Relaxed structures from a DFT study of these cases:
- the reaction SiMe3Cl → C3H8ClSi* + H* (by C-H scission; SiMe3Cl = chlorotrimethylsilane) on bare Cu(111)
- the reaction SiMe3Cl → SiMe3* + Cl* (SiMe3Cl = chlorotrimethylsilane) on bare Cu(111)
- chlorotrimethylsilane adsorbed on bare Cu(111)

They can include metastable forms and reference structures, such as a clean host or a free molecule. Learned potentials proposed many of the starting structures, and made any amorphous part.

A slab (C3ClCu64H9Si), relaxed in r2SCAN+rVV10 with the first 32 atoms held:
78
Lattice="10.07 0 0 -5.035 8.7209 0 0 0 25" pbc="T T F"
Cu 0 1.454 6
Cu 2.518 1.454 6
Cu 5.035 1.454 6
Cu 7.552 1.454 6
Cu -1.259 3.634 6
Cu 1.259 3.634 6
Cu 3.776 3.634 6
Cu 6.294 3.634 6
Cu -2.518 5.814 6
Cu 0 5.814 6
Cu 2.518 5.814 6
Cu 5.035 5.814 6
Cu -3.776 7.994 6
Cu -1.259 7.994 6
Cu 1.259 7.994 6
Cu 3.776 7.994 6
Cu 1.259 0.727 8.056
Cu 3.776 0.727 8.056
Cu 6.294 0.727 8.056
Cu 8.811 0.727 8.056
Cu 0 2.907 8.056
Cu 2.518 2.907 8.056
Cu 5.035 2.907 8.056
Cu 7.552 2.907 8.056
Cu -1.259 5.087 8.056
Cu 1.259 5.087 8.056
Cu 3.776 5.087 8.056
Cu 6.294 5.087 8.056
Cu -2.518 7.267 8.056
Cu 0 7.267 8.056
Cu 2.518 7.267 8.056
Cu 5.035 7.267 8.056
Cu 2.507 0.004 10.095
Cu 5.027 0.005 10.099
Cu 7.546 0.005 10.097
Cu 10.062 0.004 10.097
Cu 1.249 2.182 10.094
Cu 3.768 2.184 10.098
Cu 6.286 2.185 10.101
Cu 8.804 2.183 10.096
Cu -0.01 4.374 10.116
Cu 2.511 4.365 10.095
Cu 5.027 4.366 10.099
Cu 7.543 4.365 10.099
Cu -1.261 6.542 10.119
Cu 1.243 6.542 10.117
Cu 3.769 6.547 10.096
Cu 6.285 6.547 10.096
Cu -0.011 1.456 12.132
Cu 2.507 1.459 12.136
Cu 5.025 1.463 12.139
Cu 7.542 1.459 12.141
Cu -1.278 3.629 12.127
Cu 1.256 3.629 12.119
Cu 3.769 3.636 12.133
Cu 6.28 3.638 12.14
Cu -2.543 5.818 12.127
Cu 2.52 5.817 12.123
Cu 5.025 5.82 12.137
Cu -3.789 8.001 12.137
Cu -1.276 8.016 12.123
Cu 1.255 8.013 12.129
Cu 3.767 8.001 12.136
Cu -0.008 5.817 12.206
H 1.009 2.89 14.667
H 3.039 5.176 14.663
Cl -0.246 6.056 14.861
C 0.723 3.125 15.698
C 2.778 5.429 15.697
H -0.333 2.87 15.815
H 2.917 6.505 15.823
Si 1.044 4.908 16.089
H 3.488 4.911 16.35
H 1.31 2.478 16.357
C 0.552 5.346 17.827
H -0.494 5.1 18.015
H 0.691 6.412 18.019
H 1.165 4.79 18.541

A slab (C3ClCu64H9Si), relaxed in r2SCAN+rVV10 with the first 32 atoms held:
78
Lattice="10.07 0 0 -5.035 8.7209 0 0 0 25" pbc="T T F"
Cu 0 1.454 6
Cu 2.518 1.454 6
Cu 5.035 1.454 6
Cu 7.552 1.454 6
Cu -1.259 3.634 6
Cu 1.259 3.634 6
Cu 3.776 3.634 6
Cu 6.294 3.634 6
Cu -2.518 5.814 6
Cu 0 5.814 6
Cu 2.518 5.814 6
Cu 5.035 5.814 6
Cu -3.776 7.994 6
Cu -1.259 7.994 6
Cu 1.259 7.994 6
Cu 3.776 7.994 6
Cu 1.259 0.727 8.056
Cu 3.776 0.727 8.056
Cu 6.294 0.727 8.056
Cu 8.811 0.727 8.056
Cu 0 2.907 8.056
Cu 2.518 2.907 8.056
Cu 5.035 2.907 8.056
Cu 7.552 2.907 8.056
Cu -1.259 5.087 8.056
Cu 1.259 5.087 8.056
Cu 3.776 5.087 8.056
Cu 6.294 5.087 8.056
Cu -2.518 7.267 8.056
Cu 0 7.267 8.056
Cu 2.518 7.267 8.056
Cu 5.035 7.267 8.056
Cu 2.512 0.006 10.095
Cu 5.027 0.005 10.098
Cu 7.541 0.005 10.095
Cu 10.062 0.007 10.095
Cu 1.251 2.185 10.099
Cu 3.77 2.183 10.096
Cu 6.284 2.184 10.096
Cu 8.802 2.186 10.099
Cu -0.009 4.365 10.101
Cu 2.509 4.365 10.1
Cu 5.026 4.371 10.116
Cu 7.546 4.364 10.1
Cu -1.266 6.546 10.097
Cu 1.249 6.547 10.097
Cu 3.774 6.541 10.115
Cu 6.28 6.541 10.114
Cu -0.01 1.463 12.134
Cu 2.508 1.46 12.135
Cu 5.024 1.458 12.137
Cu 7.542 1.46 12.136
Cu -1.266 3.637 12.14
Cu 1.245 3.637 12.14
Cu 3.757 3.628 12.125
Cu 6.292 3.628 12.127
Cu -2.515 5.818 12.129
Cu -0.01 5.82 12.141
Cu 2.494 5.818 12.13
Cu -3.782 8.011 12.119
Cu -1.266 8 12.134
Cu 1.246 8.001 12.136
Cu 3.762 8.013 12.121
Cu 5.025 5.824 12.197
H -3.375 8.494 14.632
H 3.634 8.613 14.678
Cl 5 5.512 14.87
H -2.491 7.422 15.722
C -3.347 8.096 15.653
C 3.641 8.278 15.722
H 2.714 7.729 15.902
Si 5.135 7.242 16.082
H 1.858 0.221 16.327
H 8.675 0.453 16.352
C 5.142 6.593 17.824
H 5.995 5.934 17.993
H 4.231 6.034 18.042
H 5.209 7.424 18.533

A slab (C3ClCu64H9Si), relaxed in r2SCAN+rVV10 with the first 32 atoms held:
78
Lattice="10.07 0 0 -5.035 8.7209 0 0 0 25" pbc="T T F"
Cu 0 1.454 6
Cu 2.518 1.454 6
Cu 5.035 1.454 6
Cu 7.552 1.454 6
Cu -1.259 3.634 6
Cu 1.259 3.634 6
Cu 3.776 3.634 6
Cu 6.294 3.634 6
Cu -2.518 5.814 6
Cu 0 5.814 6
Cu 2.518 5.814 6
Cu 5.035 5.814 6
Cu -3.776 7.994 6
Cu -1.259 7.994 6
Cu 1.259 7.994 6
Cu 3.776 7.994 6
Cu 1.259 0.727 8.056
Cu 3.776 0.727 8.056
Cu 6.294 0.727 8.056
Cu 8.811 0.727 8.056
Cu 0 2.907 8.056
Cu 2.518 2.907 8.056
Cu 5.035 2.907 8.056
Cu 7.552 2.907 8.056
Cu -1.259 5.087 8.056
Cu 1.259 5.087 8.056
Cu 3.776 5.087 8.056
Cu 6.294 5.087 8.056
Cu -2.518 7.267 8.056
Cu 0 7.267 8.056
Cu 2.518 7.267 8.056
Cu 5.035 7.267 8.056
Cu 2.509 0.006 10.097
Cu 5.032 0.001 10.115
Cu 7.538 0.001 10.114
Cu 10.064 0.006 10.096
Cu 1.251 2.184 10.097
Cu 3.766 2.184 10.095
Cu 6.286 2.185 10.099
Cu 8.805 2.185 10.096
Cu -0.008 4.363 10.095
Cu 2.509 4.362 10.093
Cu 5.027 4.364 10.098
Cu 7.545 4.365 10.1
Cu -1.268 6.545 10.098
Cu 3.77 6.546 10.094
Cu 6.287 6.546 10.098
Cu 1.25 6.553 10.112
Cu -0.008 1.46 12.136
Cu 2.506 1.46 12.136
Cu 5.019 1.473 12.122
Cu 7.548 1.47 12.129
Cu -1.268 3.638 12.138
Cu 1.25 3.636 12.13
Cu 3.766 3.64 12.136
Cu 6.284 3.642 12.138
Cu -2.529 5.818 12.138
Cu -0.016 5.81 12.125
Cu 2.515 5.81 12.116
Cu 5.029 5.817 12.131
Cu -3.786 8 12.137
Cu -1.282 7.997 12.129
Cu 3.779 7.998 12.124
Cu 1.25 7.996 12.195
H 1.194 4.923 14.689
H 3.885 6.389 14.664
Cl 1.082 8.298 14.888
C 1.037 5.216 15.733
C 3.737 6.713 15.7
H 4.222 7.684 15.817
H -0.039 5.311 15.894
Si 1.931 6.795 16.112
H 4.244 5.992 16.347
H 1.411 4.404 16.363
C 1.635 7.372 17.855
H 2.116 8.334 18.038
H 0.568 7.479 18.059
H 2.045 6.647 18.563

A slab (C3ClCu64H9Si), relaxed in r2SCAN+rVV10 with the first 32 atoms held:
78
Lattice="10.07 0 0 -5.035 8.7209 0 0 0 25" pbc="T T F"
Cu 0 1.454 6
Cu 2.518 1.454 6
Cu 5.035 1.454 6
Cu 7.552 1.454 6
Cu -1.259 3.634 6
Cu 1.259 3.634 6
Cu 3.776 3.634 6
Cu 6.294 3.634 6
Cu -2.518 5.814 6
Cu 0 5.814 6
Cu 2.518 5.814 6
Cu 5.035 5.814 6
Cu -3.776 7.994 6
Cu -1.259 7.994 6
Cu 1.259 7.994 6
Cu 3.776 7.994 6
Cu 1.259 0.727 8.056
Cu 3.776 0.727 8.056
Cu 6.294 0.727 8.056
Cu 8.811 0.727 8.056
Cu 0 2.907 8.056
Cu 2.518 2.907 8.056
Cu 5.035 2.907 8.056
Cu 7.552 2.907 8.056
Cu -1.259 5.087 8.056
Cu 1.259 5.087 8.056
Cu 3.776 5.087 8.056
Cu 6.294 5.087 8.056
Cu -2.518 7.267 8.056
Cu 0 7.267 8.056
Cu 2.518 7.267 8.056
Cu 5.035 7.267 8.056
Cu 2.51 0.006 10.099
Cu 5.028 0.005 10.098
Cu 7.544 0.006 10.097
Cu 10.059 0.006 10.095
Cu 1.25 2.185 10.1
Cu 3.768 2.184 10.099
Cu 6.286 2.183 10.097
Cu 8.802 2.183 10.096
Cu -2.525 4.373 10.117
Cu -0.008 4.365 10.099
Cu 2.508 4.365 10.099
Cu 5.026 4.363 10.095
Cu -3.777 6.541 10.114
Cu -1.273 6.543 10.118
Cu 1.252 6.548 10.095
Cu 3.765 6.547 10.094
Cu -0.011 1.46 12.138
Cu 2.507 1.463 12.14
Cu 5.025 1.46 12.141
Cu 7.542 1.457 12.137
Cu -1.26 3.628 12.129
Cu 1.252 3.638 12.141
Cu 3.762 3.637 12.134
Cu 6.275 3.629 12.126
Cu 0.006 5.818 12.124
Cu 2.507 5.821 12.138
Cu 5.011 5.818 12.117
Cu -3.792 8.012 12.124
Cu -1.265 8.014 12.13
Cu 1.25 8.001 12.137
Cu 3.762 8 12.131
Cu -2.533 5.821 12.204
H 4.574 4.88 14.673
H 5.199 7.869 14.659
Cl -2.203 5.761 14.865
C 4.935 4.793 15.704
C -4.509 7.817 15.692
H 5.359 3.794 15.824
H -3.725 8.569 15.807
Si 6.176 6.115 16.09
H 4.727 8.084 16.347
H 4.068 4.882 16.364
C -3.252 5.988 17.829
H -2.828 5.002 18.023
H -2.48 6.735 18.02
H 6.004 6.153 18.541

A slab (C3ClCu64H9Si), relaxed in r2SCAN+rVV10 with the first 32 atoms held:
78
Lattice="10.07 0 0 -5.035 8.7209 0 0 0 25" pbc="T T F"
Cu 0 1.454 6
Cu 2.518 1.454 6
Cu 5.035 1.454 6
Cu 7.552 1.454 6
Cu -1.259 3.634 6
Cu 1.259 3.634 6
Cu 3.776 3.634 6
Cu 6.294 3.634 6
Cu -2.518 5.814 6
Cu 0 5.814 6
Cu 2.518 5.814 6
Cu 5.035 5.814 6
Cu -3.776 7.994 6
Cu -1.259 7.994 6
Cu 1.259 7.994 6
Cu 3.776 7.994 6
Cu 1.259 0.727 8.056
Cu 3.776 0.727 8.056
Cu 6.294 0.727 8.056
Cu 8.811 0.727 8.056
Cu 0 2.907 8.056
Cu 2.518 2.907 8.056
Cu 5.035 2.907 8.056
Cu 7.552 2.907 8.056
Cu -1.259 5.087 8.056
Cu 1.259 5.087 8.056
Cu 3.776 5.087 8.056
Cu 6.294 5.087 8.056
Cu -2.518 7.267 8.056
Cu 0 7.267 8.056
Cu 2.518 7.267 8.056
Cu 5.035 7.267 8.056
Cu 2.507 0.004 10.094
Cu 5.028 0.005 10.099
Cu 7.546 0.005 10.098
Cu 10.061 0.004 10.098
Cu 1.25 2.183 10.096
Cu 3.768 2.185 10.099
Cu 6.287 2.185 10.101
Cu 8.803 2.183 10.096
Cu -0.009 4.373 10.114
Cu 2.511 4.365 10.097
Cu 5.029 4.366 10.099
Cu 7.544 4.364 10.1
Cu -1.262 6.542 10.115
Cu 1.245 6.543 10.115
Cu 3.77 6.547 10.097
Cu 6.284 6.546 10.098
Cu -0.012 1.456 12.134
Cu 2.507 1.457 12.133
Cu 5.026 1.463 12.139
Cu 7.543 1.459 12.141
Cu -1.276 3.629 12.13
Cu 1.254 3.631 12.122
Cu 3.772 3.638 12.132
Cu 6.282 3.638 12.141
Cu -2.542 5.817 12.129
Cu 2.52 5.819 12.127
Cu 5.024 5.82 12.141
Cu -3.789 8.001 12.137
Cu -1.275 8.015 12.123
Cu 1.255 8.011 12.13
Cu 3.768 8 12.139
Cu -0.008 5.817 12.191
H 1.047 3.022 14.792
H 2.442 4.107 14.829
Cl -0.26 6.15 14.893
C 1.67 3.64 15.447
H 2.166 2.975 16.159
Si 0.657 4.91 16.337
H -1.372 3.548 16.636
H 2.466 6.529 16.747
C -0.735 4.142 17.295
C 1.711 6.041 17.367
H -1.356 4.901 17.774
H 1.112 6.816 17.847
H -0.343 3.481 18.072
H 2.227 5.475 18.147

A slab (C3ClCu64H9Si), relaxed in r2SCAN+rVV10 with the first 32 atoms held:
78
Lattice="10.07 0 0 -5.035 8.7209 0 0 0 25" pbc="T T F"
Cu 0 1.454 6
Cu 2.518 1.454 6
Cu 5.035 1.454 6
Cu 7.552 1.454 6
Cu -1.259 3.634 6
Cu 1.259 3.634 6
Cu 3.776 3.634 6
Cu 6.294 3.634 6
Cu -2.518 5.814 6
Cu 0 5.814 6
Cu 2.518 5.814 6
Cu 5.035 5.814 6
Cu -3.776 7.994 6
Cu -1.259 7.994 6
Cu 1.259 7.994 6
Cu 3.776 7.994 6
Cu 1.259 0.727 8.056
Cu 3.776 0.727 8.056
Cu 6.294 0.727 8.056
Cu 8.811 0.727 8.056
Cu 0 2.907 8.056
Cu 2.518 2.907 8.056
Cu 5.035 2.907 8.056
Cu 7.552 2.907 8.056
Cu -1.259 5.087 8.056
Cu 1.259 5.087 8.056
Cu 3.776 5.087 8.056
Cu 6.294 5.087 8.056
Cu -2.518 7.267 8.056
Cu 0 7.267 8.056
Cu 2.518 7.267 8.056
Cu 5.035 7.267 8.056
Cu 2.506 0.004 10.095
Cu 5.028 0.005 10.099
Cu 7.547 0.004 10.097
Cu 10.061 0.003 10.097
Cu 1.25 2.182 10.094
Cu 3.768 2.185 10.1
Cu 6.286 2.185 10.1
Cu 8.803 2.182 10.094
Cu -0.008 4.374 10.115
Cu 2.512 4.365 10.096
Cu 5.027 4.366 10.099
Cu 7.543 4.365 10.098
Cu -1.261 6.542 10.117
Cu 1.243 6.542 10.117
Cu 3.769 6.547 10.097
Cu 6.285 6.547 10.097
Cu -0.009 1.456 12.131
Cu 2.507 1.46 12.137
Cu 5.025 1.463 12.139
Cu 7.543 1.458 12.137
Cu -1.275 3.629 12.121
Cu 1.257 3.629 12.119
Cu 3.77 3.638 12.134
Cu 6.281 3.638 12.138
Cu -2.543 5.818 12.128
Cu 2.521 5.818 12.127
Cu 5.025 5.82 12.14
Cu -3.788 8.002 12.137
Cu -1.276 8.016 12.122
Cu 1.255 8.013 12.127
Cu 3.767 8 12.139
Cu -0.009 5.815 12.204
H -0.908 2.801 14.68
H 2.059 3.564 14.684
Cl -0.15 6.135 14.854
C -1.03 3.175 15.702
C 1.971 3.906 15.722
H -2.044 3.566 15.795
H 2.695 4.709 15.872
Si 0.244 4.463 16.094
H -0.924 2.321 16.378
H 2.247 3.066 16.367
C 0.074 5.115 17.827
H -0.928 5.511 18.003
H 0.793 5.913 18.018
H 0.254 4.315 18.55

A slab (C3ClCu64H9Si), relaxed in r2SCAN+rVV10 with the first 32 atoms held:
78
Lattice="10.07 0 0 -5.035 8.7209 0 0 0 25" pbc="T T F"
Cu 0 1.454 6
Cu 2.518 1.454 6
Cu 5.035 1.454 6
Cu 7.552 1.454 6
Cu -1.259 3.634 6
Cu 1.259 3.634 6
Cu 3.776 3.634 6
Cu 6.294 3.634 6
Cu -2.518 5.814 6
Cu 0 5.814 6
Cu 2.518 5.814 6
Cu 5.035 5.814 6
Cu -3.776 7.994 6
Cu -1.259 7.994 6
Cu 1.259 7.994 6
Cu 3.776 7.994 6
Cu 1.259 0.727 8.056
Cu 3.776 0.727 8.056
Cu 6.294 0.727 8.056
Cu 8.811 0.727 8.056
Cu 0 2.907 8.056
Cu 2.518 2.907 8.056
Cu 5.035 2.907 8.056
Cu 7.552 2.907 8.056
Cu -1.259 5.087 8.056
Cu 1.259 5.087 8.056
Cu 3.776 5.087 8.056
Cu 6.294 5.087 8.056
Cu -2.518 7.267 8.056
Cu 0 7.267 8.056
Cu 2.518 7.267 8.056
Cu 5.035 7.267 8.056
Cu 5.026 0.002 10.08
Cu 7.545 0.004 10.087
Cu 1.253 2.199 10.107
Cu 3.769 2.197 10.102
Cu 6.287 2.183 10.087
Cu 8.802 2.182 10.086
Cu -2.526 4.379 10.105
Cu 0.007 4.358 10.107
Cu 2.509 4.363 10.084
Cu 5.018 4.372 10.127
Cu -1.277 6.539 10.11
Cu 1.263 6.537 10.101
Cu 3.772 6.532 10.128
Cu 6.286 6.544 10.117
Cu -5.03 8.715 10.106
Cu -2.535 8.717 10.109
Cu -0.016 1.471 12.114
Cu 2.513 1.456 12.117
Cu 5.028 1.456 12.116
Cu 7.543 1.457 12.132
Cu -1.259 3.625 12.112
Cu 6.288 3.601 12.102
Cu -0.007 5.823 12.117
Cu -1.236 8.016 12.111
Cu 1.25 8.002 12.117
Cu 3.737 8.02 12.106
Cu 3.735 3.641 12.191
Cu 1.271 3.651 12.192
Cu -2.49 5.794 12.182
Cu 2.494 5.788 12.191
Cu 5.007 5.809 12.174
Cu -3.789 8.04 12.184
Cl -3.77 6.544 14.04
Si 2.489 4.361 14.354
H 4.012 2.412 14.87
H 0.895 2.457 14.861
H 4.937 3.923 14.85
H 0.041 4.007 14.881
H 1.604 6.672 14.872
H 3.376 6.683 14.855
C 0.982 3.512 15.129
C 3.978 3.475 15.118
C 2.496 6.093 15.122
H 1.122 3.574 16.216
H 3.86 3.563 16.206
H 2.511 5.944 16.209

A slab (C3ClCu64H9Si), relaxed in r2SCAN+rVV10 with the first 32 atoms held:
78
Lattice="10.07 0 0 -5.035 8.7209 0 0 0 25" pbc="T T F"
Cu 0 1.454 6
Cu 2.518 1.454 6
Cu 5.035 1.454 6
Cu 7.552 1.454 6
Cu -1.259 3.634 6
Cu 1.259 3.634 6
Cu 3.776 3.634 6
Cu 6.294 3.634 6
Cu -2.518 5.814 6
Cu 0 5.814 6
Cu 2.518 5.814 6
Cu 5.035 5.814 6
Cu -3.776 7.994 6
Cu -1.259 7.994 6
Cu 1.259 7.994 6
Cu 3.776 7.994 6
Cu 1.259 0.727 8.056
Cu 3.776 0.727 8.056
Cu 6.294 0.727 8.056
Cu 8.811 0.727 8.056
Cu 0 2.907 8.056
Cu 2.518 2.907 8.056
Cu 5.035 2.907 8.056
Cu 7.552 2.907 8.056
Cu -1.259 5.087 8.056
Cu 1.259 5.087 8.056
Cu 3.776 5.087 8.056
Cu 6.294 5.087 8.056
Cu -2.518 7.267 8.056
Cu 0 7.267 8.056
Cu 2.518 7.267 8.056
Cu 5.035 7.267 8.056
Cu -0.005 0.014 10.098
Cu 5.019 0.001 10.108
Cu -1.252 2.177 10.114
Cu 1.252 2.184 10.093
Cu 3.752 2.171 10.113
Cu 6.288 2.183 10.08
Cu 0.004 4.356 10.112
Cu 2.506 4.356 10.105
Cu 5.032 4.383 10.107
Cu 7.546 4.361 10.082
Cu -3.778 6.544 10.081
Cu 3.77 6.543 10.085
Cu -1.264 6.559 10.11
Cu 1.253 6.55 10.094
Cu 2.526 8.714 10.115
Cu 2.5 0.01 10.156
Cu 5.039 1.47 12.104
Cu 7.542 1.458 12.127
Cu 6.291 3.636 12.124
Cu -1.288 3.65 12.119
Cu 3.797 3.663 12.107
Cu -2.514 5.794 12.105
Cu -0.002 5.816 12.129
Cu 2.493 5.814 12.119
Cu -3.81 7.954 12.143
Cu 1.258 7.999 12.127
Cu -0.008 1.475 12.159
Cu 2.483 1.501 12.213
Cu 1.253 3.651 12.171
Cu 5.024 5.815 12.186
Cu -1.264 8.004 12.191
Cu 3.757 7.992 12.181
H 5.016 7.277 13.129
C 1.408 1.992 13.927
H 0.433 1.527 14.178
H 1.297 3.053 14.229
H 4.705 2.472 14.642
Cl -1.699 8.145 14.73
Si 2.568 1.352 15.232
C 4.043 2.443 15.512
H 3.72 3.469 15.713
H 4.622 2.09 16.368
H 0.833 0.316 16.648
C 1.65 1.019 16.817
H 1.222 1.948 17.202
H 2.309 0.602 17.58
